Relaxed surfaces of MgSnZnO4 (P4322)

Miller indices refer to the conventional cell with roughly a = 6.1 Å, c = 8.6 Å. A slab's termination, or an adsorbate's site, needn't be the most stable one. Unless it was free, the lattice is the bulk crystal's, which may come from another functional.

A (001) slab (16 Mg, 64 O, 16 Sn and 16 Zn atoms), relaxed in r2SCAN:
112
Lattice="8.6241 0 0 0 8.6241 0 0 0 31.5641" pbc="T T F"
Zn 4.411 2.099 7.935
O 0.984 3.041 8.127
O 5.589 3.395 8.098
O 5.183 7.458 8.106
O 7.553 1.185 8.16
O 3.36 5.376 8.186
O 3.113 0.941 8.297
Mg 0.943 1.016 8.295
O 7.411 5.183 8.341
Mg 5.365 5.436 8.281
O 1.289 7.692 8.297
Sn 7.642 3.163 8.35
Sn 3.209 7.348 8.355
Zn 2.097 4.274 9.178
Zn 6.444 8.549 9.177
Mg 0.989 7.609 10.339
O 1.118 1.031 10.366
O 5.241 1.193 10.432
O 3.305 3.148 10.399
O 7.437 3.341 10.39
O 5.459 5.358 10.353
Sn 7.495 5.483 10.359
O 7.579 7.504 10.432
O 3.16 7.668 10.4
Sn 3.12 1.125 10.466
Mg 5.342 3.363 10.482
O 0.972 5.469 10.455
Zn 8.617 2.164 11.511
Zn 4.328 6.465 11.511
O 7.671 5.488 12.45
O 3.354 1.178 12.507
Sn 5.466 1.151 12.539
O 5.339 3.176 12.503
Sn 1.153 5.466 12.529
O 1.034 7.488 12.46
Mg 7.626 7.627 12.532
O 7.479 1.034 12.635
Mg 3.307 3.316 12.558
O 1.178 3.354 12.63
O 3.175 5.339 12.632
O 5.483 7.677 12.632
Zn 6.487 4.334 13.624
Zn 2.141 8.611 13.639
O 5.476 0.966 14.621
O 3.173 3.283 14.64
O 1.162 5.277 14.613
O 7.488 7.592 14.628
Mg 7.62 1.004 14.709
Sn 1.152 3.172 14.706
Mg 3.311 5.318 14.706
Sn 5.467 7.486 14.709
O 1.032 1.147 14.78
O 7.667 3.158 14.781
O 5.351 5.462 14.776
O 3.355 7.465 14.784
Zn 4.312 2.153 15.785
Zn 0 6.466 15.779
O 7.585 1.15 16.788
O 0.957 3.153 16.78
O 3.28 5.459 16.784
O 5.269 7.47 16.783
Mg 1.001 1.006 16.858
Sn 7.469 3.174 16.855
O 5.448 3.28 16.936
Mg 5.316 5.316 16.856
O 7.46 5.278 16.943
Sn 3.16 7.484 16.858
O 1.139 7.595 16.924
O 3.15 0.965 16.951
Zn 6.449 0.022 17.94
Zn 2.172 4.299 17.925
O 1.137 1.027 18.932
O 7.453 3.365 18.932
O 5.457 5.346 18.929
O 3.134 7.666 18.934
Sn 3.159 1.154 19.035
Mg 5.31 3.315 19.032
Sn 7.47 5.463 19.025
Mg 1.005 7.628 19.006
O 5.266 1.176 19.114
O 3.278 3.176 19.104
O 0.958 5.49 19.057
O 7.597 7.488 19.062
Zn 8.608 2.153 20.053
Zn 4.319 6.476 20.053
O 3.34 1.157 21.109
O 5.357 3.192 21.132
Sn 1.192 5.437 21.098
O 7.695 5.505 21.132
Mg 7.594 7.675 21.082
O 7.478 1.046 21.211
Sn 5.442 1.171 21.205
Mg 3.323 3.297 21.225
O 1.153 3.356 21.164
O 3.194 5.343 21.198
O 1.007 7.46 21.165
O 5.499 7.653 21.175
Zn 6.492 4.237 22.387
Zn 2.215 8.586 22.386
O 5.525 0.871 23.224
Sn 1.103 3.036 23.209
Sn 5.294 7.475 23.214
Mg 7.571 1.124 23.283
O 3.023 3.379 23.267
O 1.199 5.253 23.267
Mg 3.37 5.328 23.269
O 0.952 1.064 23.379
O 5.383 5.497 23.404
O 3.328 7.353 23.437
O 7.753 3.146 23.458
O 7.347 7.707 23.466
Zn 8.525 6.412 23.629

A (001) slab (16 Mg, 64 O, 16 Sn and 16 Zn atoms), relaxed in r2SCAN with the first 56 atoms held:
112
Lattice="8.6241 0 0 0 8.6241 0 0 0 30.5674" pbc="T T F"
Zn 0 2.159 11.471
Zn 4.312 6.471 11.471
O 3.353 1.163 12.468
Sn 5.462 1.15 12.549
O 5.348 3.173 12.474
Mg 3.312 3.312 12.549
Sn 1.15 5.462 12.549
O 7.665 5.476 12.468
O 1.036 7.485 12.474
Mg 7.624 7.624 12.549
O 7.485 1.036 12.624
O 1.163 3.353 12.63
O 3.173 5.348 12.624
O 5.476 7.665 12.63
Zn 2.159 0 13.627
Zn 6.471 4.312 13.627
O 5.476 0.959 14.623
O 3.173 3.276 14.629
O 1.163 5.271 14.623
O 7.485 7.588 14.629
Mg 7.624 1.001 14.704
Sn 1.15 3.162 14.704
Mg 3.312 5.313 14.704
Sn 5.462 7.474 14.704
O 1.036 1.139 14.779
O 7.665 3.149 14.785
O 5.348 5.451 14.779
O 3.353 7.461 14.785
Zn 4.312 2.153 15.782
Zn 0 6.465 15.782
O 7.588 1.139 16.785
O 0.959 3.149 16.779
O 3.276 5.451 16.785
O 5.271 7.461 16.779
Mg 1.001 1.001 16.86
O 3.149 0.959 16.941
Sn 7.474 3.162 16.86
O 5.451 3.276 16.935
Mg 5.313 5.313 16.86
O 7.461 5.271 16.941
Sn 3.162 7.474 16.86
O 1.139 7.588 16.935
Zn 6.465 0 17.938
Zn 2.153 4.312 17.938
O 1.139 1.036 18.94
O 7.461 3.353 18.934
O 5.451 5.348 18.94
O 3.149 7.665 18.934
Sn 3.162 1.15 19.015
Mg 5.313 3.312 19.015
Sn 7.474 5.462 19.015
Mg 1.001 7.624 19.015
O 5.271 1.163 19.096
O 3.276 3.173 19.091
O 0.959 5.476 19.096
O 7.588 7.485 19.091
Zn 3.527 2.834 7.868
Sn 7.382 3.013 7.882
O 1.616 3.018 7.965
Zn 8.009 7.319 8.007
O 7.664 0.763 8.116
O 5.24 7.442 8.129
O 5.31 3.383 8.205
O 3.301 5.472 8.178
O 1.249 7.721 8.242
Mg 1.045 1.139 8.33
Mg 5.305 5.436 8.335
O 7.365 5.527 8.276
Sn 3.255 7.446 8.328
O 3.197 0.896 8.351
Zn 6.273 0.007 9.33
Zn 2.035 4.386 9.285
O 7.484 3.311 10.093
O 1.138 1.042 10.353
Sn 3.151 1.149 10.436
O 3.3 3.171 10.428
Mg 5.348 3.309 10.378
O 5.456 5.325 10.367
Sn 7.481 5.397 10.362
O 7.609 7.46 10.389
Mg 1.027 7.646 10.441
O 3.135 7.664 10.372
O 5.259 1.192 10.476
O 0.953 5.499 10.457
Zn 8.613 2.149 20.077
Zn 4.301 6.461 20.077
O 3.35 1.161 21.096
O 5.352 3.176 21.125
O 7.662 5.473 21.096
O 1.04 7.488 21.125
O 7.48 1.032 21.196
Sn 5.451 1.151 21.189
O 1.154 3.344 21.151
Mg 3.305 3.307 21.189
O 3.168 5.344 21.196
Sn 1.139 5.463 21.189
Mg 7.617 7.619 21.189
O 5.466 7.656 21.151
Zn 6.508 4.257 22.384
Zn 2.196 8.569 22.384
O 5.549 0.846 23.24
Sn 1.047 3.1 23.193
O 1.237 5.158 23.24
Sn 5.359 7.412 23.193
Mg 7.619 1.045 23.278
O 3.023 3.373 23.262
Mg 3.307 5.357 23.278
O 7.335 7.685 23.262
O 0.996 1.123 23.364
O 7.694 3.068 23.403
O 5.308 5.435 23.364
O 3.382 7.38 23.403

A (110) slab (12 Mg, 48 O, 12 Sn and 12 Zn atoms), relaxed in r2SCAN:
84
Lattice="8.6221 0 0 0 8.6241 0 0 0 27.2562" pbc="T T F"
Zn 7.674 6.68 7.959
O 8.435 1.153 8.121
O 2.203 7.414 8.13
O 6.282 7.777 8.081
Mg 0.001 3.183 8.218
O 6.588 3.217 8.169
Mg 2.243 5.374 8.238
O 4.258 5.564 8.155
O 1.972 3.415 8.289
O 0.128 5.298 8.267
O 4.466 0.919 8.356
Sn 6.469 1.255 8.421
Sn 4.169 7.532 8.402
Zn 1.096 0.063 9.166
Zn 5.364 4.338 9.195
Sn 2.193 3.142 10.229
O 8.491 7.434 10.318
O 6.39 1.019 10.419
O 2.234 1.125 10.412
O 0.078 3.334 10.357
O 2.089 5.284 10.364
Sn 0.04 5.395 10.397
O 4.413 7.592 10.402
Mg 4.311 1.015 10.481
O 4.257 3.161 10.484
O 6.571 5.483 10.493
Mg 6.429 7.636 10.569
Zn 7.553 2.165 11.519
Zn 3.233 6.468 11.508
O 2.24 3.147 12.388
Mg 0.007 7.63 12.45
Mg 2.141 1.018 12.452
O 4.232 1.152 12.517
O 8.542 5.484 12.468
O 0.071 1.022 12.627
Sn 4.302 3.179 12.599
O 6.381 3.358 12.645
O 4.399 5.28 12.64
Sn 6.462 5.453 12.632
O 6.561 7.479 12.551
O 2.063 7.601 12.601
Zn 5.406 0.039 13.642
Zn 1.095 4.273 13.614
O 2.07 0.954 14.611
O 4.382 3.29 14.629
Sn 2.151 7.483 14.624
O 0.088 7.657 14.616
Sn 8.613 1.133 14.658
O 8.543 3.16 14.739
O 6.374 5.335 14.655
O 2.25 5.457 14.705
Mg 6.452 3.294 14.804
Mg 4.318 5.307 14.807
O 4.231 7.453 14.788
O 6.551 1.166 14.868
Zn 3.242 2.148 15.738
Zn 7.544 6.468 15.748
Mg 2.118 5.301 16.687
O 8.568 1.151 16.772
O 6.545 3.187 16.844
Mg 0 3.297 16.775
O 2.079 3.293 16.838
O 2.26 7.453 16.763
O 4.39 0.978 16.899
O 0.102 5.344 16.854
O 4.18 5.502 16.938
Sn 4.351 7.541 16.859
O 6.4 7.652 16.892
Sn 6.504 1.17 17.027
Zn 5.408 4.249 18.09
Zn 1.053 8.598 18.061
Sn 2.158 3.057 18.835
O 0.155 3.393 18.9
Sn 8.48 5.404 18.854
O 6.283 0.898 18.967
Mg 4.312 1.129 19.038
O 4.439 7.638 18.989
Mg 6.554 7.562 19.019
O 2.277 1.095 19.087
O 4.124 3.159 19.135
O 6.514 5.522 19.126
O 8.569 7.373 19.102
O 1.971 5.159 19.175
Zn 3.363 6.256 19.297

A (103) slab (16 Mg, 64 O, 16 Sn and 16 Zn atoms), relaxed in r2SCAN with the first 44 atoms held:
112
Lattice="6.0982 0 0 0 20.2245 0 0 0 24.7295" pbc="T T F"
Mg 0 18.023 10.437
Sn 3.049 18.016 10.44
Sn 4.675 2.755 10.483
Mg 0 7.712 10.53
Sn 3.049 7.719 10.527
Mg 1.415 12.868 10.483
Zn 1.527 4.592 10.809
Zn 4.571 14.708 10.807
O 4.56 6.466 11.034
O 1.548 16.641 10.998
O 4.55 16.71 11.145
O 3.194 1.432 11.196
O 6.026 1.42 11.196
O 1.538 6.53 11.17
O 0.073 11.509 11.207
O 2.905 11.502 11.217
Sn 1.423 10.11 11.783
Mg 4.683 20.222 11.783
O 2.905 8.717 12.35
O 4.55 3.509 12.422
O 0.073 8.71 12.36
O 1.538 13.689 12.396
O 3.194 18.787 12.37
O 6.026 18.799 12.371
O 4.56 13.753 12.532
O 1.548 3.578 12.568
Zn 4.571 5.511 12.759
Zn 1.527 15.627 12.757
Mg 0 12.507 13.036
Sn 3.049 12.5 13.04
Mg 0 2.196 13.13
Sn 3.049 2.203 13.127
Mg 1.415 7.351 13.083
Sn 4.675 17.464 13.083
Zn 4.571 9.192 13.407
Zn 1.527 19.3 13.409
O 4.56 0.95 13.634
O 1.548 11.125 13.598
O 4.55 11.194 13.745
O 1.538 1.014 13.77
O 0.073 5.992 13.807
O 2.905 5.986 13.816
O 3.194 16.141 13.796
O 6.026 16.129 13.795
O 0.061 9.444 7.047
O 5.958 19.473 7.015
O 1.511 4.43 7.199
O 4.555 14.459 7.241
O 4.533 4.336 7.376
O 1.56 14.478 7.445
Sn 4.783 8.314 7.837
Mg 0.039 3.24 7.874
Sn 2.985 3.251 7.907
Zn 1.532 6.147 7.889
Mg 6.045 13.289 7.948
Zn 4.53 16.231 7.91
Mg 1.183 18.48 7.879
Sn 3.112 13.281 7.987
Zn 5.018 0.06 8.314
O 1.562 1.938 8.344
Zn 1.108 10.211 8.394
O 4.552 11.973 8.421
O 3.191 7.016 8.502
O 1.529 12.037 8.489
O 2.861 17.054 8.528
O 4.573 1.927 8.56
O 6.01 6.894 8.58
O 0.057 16.97 8.592
Mg 4.667 5.449 9.132
Sn 1.433 15.602 9.175
O 4.546 9.046 9.748
O 1.544 19.207 9.729
O 3.187 4.096 9.798
O 6.032 4.095 9.776
O 0.068 14.222 9.781
O 2.911 14.232 9.804
O 1.526 9.089 9.947
O 4.567 19.254 9.942
Zn 1.549 0.982 10.093
Zn 4.546 11.074 10.176
Sn 1.468 4.646 14.421
Mg 4.638 14.742 14.442
O 0.124 3.17 14.991
O 2.923 3.208 14.954
O 5.961 13.239 15.007
O 3.202 13.291 14.96
O 4.583 18.255 15.042
O 1.494 8.197 15.055
O 4.55 8.268 15.132
O 1.533 18.268 15.14
Zn 4.662 0.034 15.43
Zn 1.505 10.098 15.548
Zn 4.604 4.008 15.602
Mg 6.021 6.923 15.582
Mg 1.489 1.826 15.673
Sn 4.625 11.86 15.679
Zn 1.506 13.961 15.655
Mg 0.06 16.841 15.654
Sn 3.014 6.981 15.865
Sn 3.093 16.883 15.896
O 1.474 5.67 16.15
O 4.635 15.728 16.195
O 3.032 0.688 16.325
O 4.564 5.726 16.253
O 1.533 15.696 16.267
O 3.126 10.814 16.424
O 0.225 0.429 16.486
O 5.916 10.581 16.471
Sn 1.776 19.485 16.758
Mg 4.373 9.344 16.865
O 3.255 7.967 17.57
O 2.742 18.03 17.576

A (211) slab (16 Mg, 64 O, 16 Sn and 16 Zn atoms), relaxed in r2SCAN with the first 42 atoms held:
112
Lattice="10.5607 0 0 -3.518 11.6764 0 0 0 24.5405" pbc="T T F"
O 2.709 6.38 10.402
O 4.452 0.551 10.481
Zn 1.758 2.917 10.647
Zn 0.002 8.761 10.649
Mg -0.817 5.385 10.927
Sn 3.52 8.174 10.887
Sn 2.7 11.217 10.93
Mg 4.337 5.232 11.02
Sn -2.698 11.076 11.017
Mg 5.279 2.446 11.067
Zn 8.801 1.859 11.295
Zn 7.039 7.696 11.301
O 6.106 4.255 11.533
O 4.321 10.033 11.486
O 6.936 1.307 11.62
O 1.742 1.175 11.689
O 0.81 4.313 11.668
O 0.019 7.085 11.688
O 5.131 7.118 11.681
O -0.932 10.217 11.712
Mg 1.76 6.047 12.18
Sn 3.519 0.319 12.36
O 2.72 7.863 12.815
O 1.778 11.009 12.817
O 4.453 2.04 12.89
O 3.5 5.137 12.881
O 8.95 5.116 12.907
O 7.144 10.888 12.904
O 9.749 2.134 13.003
O 7.973 7.981 13.081
Zn 7.041 4.515 13.25
Zn 5.279 10.348 13.248
Mg 6.222 1.139 13.527
Sn -0.001 3.928 13.487
Sn -0.822 6.972 13.53
Mg 0.815 0.986 13.62
Sn 4.341 6.83 13.617
Mg -1.76 9.877 13.667
Zn 3.518 3.45 13.902
Zn 1.762 9.289 13.896
O 2.585 0.009 14.134
O 0.8 5.787 14.086
Sn 0.15 8.815 7.21
O 3.788 1.868 7.585
O 2.822 4.847 7.554
O 8.985 1.959 7.733
O 7.182 7.699 7.742
O 1.812 7.862 7.671
O 0.994 10.533 7.696
O 6.374 10.72 7.813
O 8.065 4.781 7.951
Zn 5.52 7.195 8.34
Mg 2.658 9.575 8.337
Sn -0.006 0.782 8.381
Zn 7.223 1.451 8.435
Sn 4.072 3.616 8.366
Sn -0.846 3.758 8.442
Mg -2.787 9.41 8.414
Mg -1.891 6.682 8.473
Zn 3.602 0.314 8.633
Zn 1.873 6.117 8.59
O 0.78 2.597 8.848
O -0.076 5.56 8.903
O -0.965 8.497 8.88
O 4.328 8.582 9.038
O 3.547 11.32 9.042
O 6.071 2.818 9.082
O 5.24 5.387 9.055
O -1.859 11.412 9.062
Mg 5.301 10.304 9.53
Sn 7.004 4.563 9.731
O 9.74 0.439 10.252
O 3.6 3.442 10.325
O 8.812 3.567 10.279
O 7.968 6.273 10.324
O 1.909 9.372 10.306
O 7.011 9.392 10.293
O 7.886 0.103 14.213
O 7.083 2.834 14.241
O 1.635 2.865 14.206
O 6.111 5.962 14.244
O 5.264 8.625 14.221
O -0.104 8.742 14.215
Mg 8.827 1.874 14.84
Sn 7.014 7.712 14.983
O -0.763 3.603 15.42
O -1.763 6.743 15.43
O 3.581 6.701 15.528
O -2.596 9.444 15.513
O 5.403 0.801 15.572
O 0.007 1.006 15.553
O 4.483 3.766 15.608
O 2.758 9.606 15.747
Zn 3.406 0.175 15.975
Sn 6.127 2.757 16.029
Zn 1.682 6.071 15.975
Sn 3.64 11.427 16.041
Zn 8.557 4.907 16.105
Mg 4.469 8.512 16.134
Sn 1.15 2.667 16.205
Mg 5.243 5.561 16.197
Mg -0.828 8.544 16.161
Zn 6.857 10.882 16.165
O 5.987 7.371 16.635
O 7.688 1.586 16.672
O 6.863 4.465 16.791
O 0.745 7.486 16.833
O 5.128 10.329 16.791
O 1.528 4.43 16.936
O -0.035 10.208 16.896
O 2.521 1.523 16.969
Mg 1.486 9.164 17.119

A (001) slab (16 Mg, 64 O, 16 Sn and 16 Zn atoms), relaxed in r2SCAN:
112
Lattice="6.0982 0 0 0 12.1963 0 0 0 31.7261" pbc="T T F"
O 1.535 9.403 7.143
O 1.505 12.102 7.208
Mg 0 10.758 7.283
Sn 3.01 10.762 7.327
O 4.53 12.021 7.331
O 4.534 9.344 7.368
Zn 1.525 8.125 8.52
Zn 1.512 1.187 8.554
O 3.273 4.558 9.262
O 6.04 4.564 9.305
Mg 4.655 0.009 9.356
Mg 4.672 6.024 9.425
O 6.005 7.6 9.427
Sn 4.657 9.153 9.372
O 3.152 10.643 9.421
O 6.029 10.66 9.407
O 3.197 1.59 9.486
O 5.965 1.595 9.455
Sn 4.657 3.158 9.492
O 3.187 7.609 9.456
Zn 1.609 4.572 10.339
Zn 1.514 10.664 10.548
O 4.558 0.086 11.478
O 4.561 2.903 11.529
O 4.573 6.154 11.485
Mg 0.005 7.483 11.542
O 4.551 8.967 11.457
O 1.525 0.104 11.627
Sn 3.056 1.431 11.582
Mg 6.086 1.432 11.573
O 1.56 2.906 11.632
O 1.552 6.143 11.607
Sn 3.057 7.492 11.555
O 1.543 8.964 11.629
Zn 4.57 10.653 12.595
Zn 4.575 4.579 12.667
O 0.074 1.54 13.645
O 2.902 1.543 13.648
O 0.073 7.616 13.63
O 2.906 7.631 13.629
Sn 1.425 3.052 13.707
Mg 1.421 6.084 13.703
Sn 1.42 9.129 13.703
Mg 1.406 12.194 13.71
O 2.908 4.547 13.806
O 0.077 4.559 13.802
O 0.071 10.645 13.761
O 2.899 10.637 13.767
Zn 4.573 1.525 14.795
Zn 4.574 7.612 14.789
O 1.549 3.186 15.789
O 1.538 6.017 15.795
O 1.547 9.286 15.772
Sn 3.052 10.765 15.845
O 1.536 12.111 15.78
Mg 0.004 4.674 15.875
Sn 3.046 4.667 15.881
O 4.562 6.013 15.946
O 4.549 9.284 15.937
Mg 6.094 10.772 15.851
O 4.56 12.115 15.931
O 4.551 3.188 15.954
Zn 1.525 1.514 16.937
Zn 1.525 7.623 16.931
O 3.19 10.645 17.92
O 6.022 10.657 17.924
Sn 4.679 3.031 18.023
O 3.199 4.539 17.959
O 6.027 4.547 17.965
Mg 4.692 6.096 18.016
Sn 4.673 9.15 18.019
Mg 4.677 12.182 18.023
O 3.192 1.533 18.098
O 6.025 1.518 18.096
O 3.196 7.641 18.079
O 6.025 7.638 18.081
Zn 1.528 4.555 19.131
Zn 1.523 10.677 19.059
O 4.546 0.045 20.119
O 4.555 2.865 20.098
O 4.573 6.202 20.1
Sn 3.042 7.53 20.144
O 4.538 9.005 20.094
O 1.525 0.056 20.241
Sn 3.041 1.394 20.171
Mg 6.093 1.385 20.184
O 1.54 6.184 20.248
Mg 0.012 7.53 20.153
O 1.537 9.001 20.197
O 1.547 2.869 20.269
Zn 4.584 4.566 21.178
Zn 4.489 10.67 21.387
O 2.901 7.688 22.24
Sn 1.442 9.256 22.234
O 0.093 1.502 22.299
O 2.911 1.511 22.27
O 2.946 4.544 22.305
O 0.069 4.561 22.319
O 0.133 7.693 22.271
Mg 1.426 12.122 22.301
Sn 1.441 3.055 22.354
Mg 1.443 6.107 22.37
O 0.058 10.662 22.421
O 2.825 10.656 22.464
Zn 4.573 2.027 23.206
Zn 4.586 7.285 23.172
O 1.564 3.246 24.359
Mg 0 4.66 24.443
Sn 3.088 4.664 24.399
O 1.568 5.923 24.395
O 4.593 6.004 24.518
O 4.563 3.305 24.583
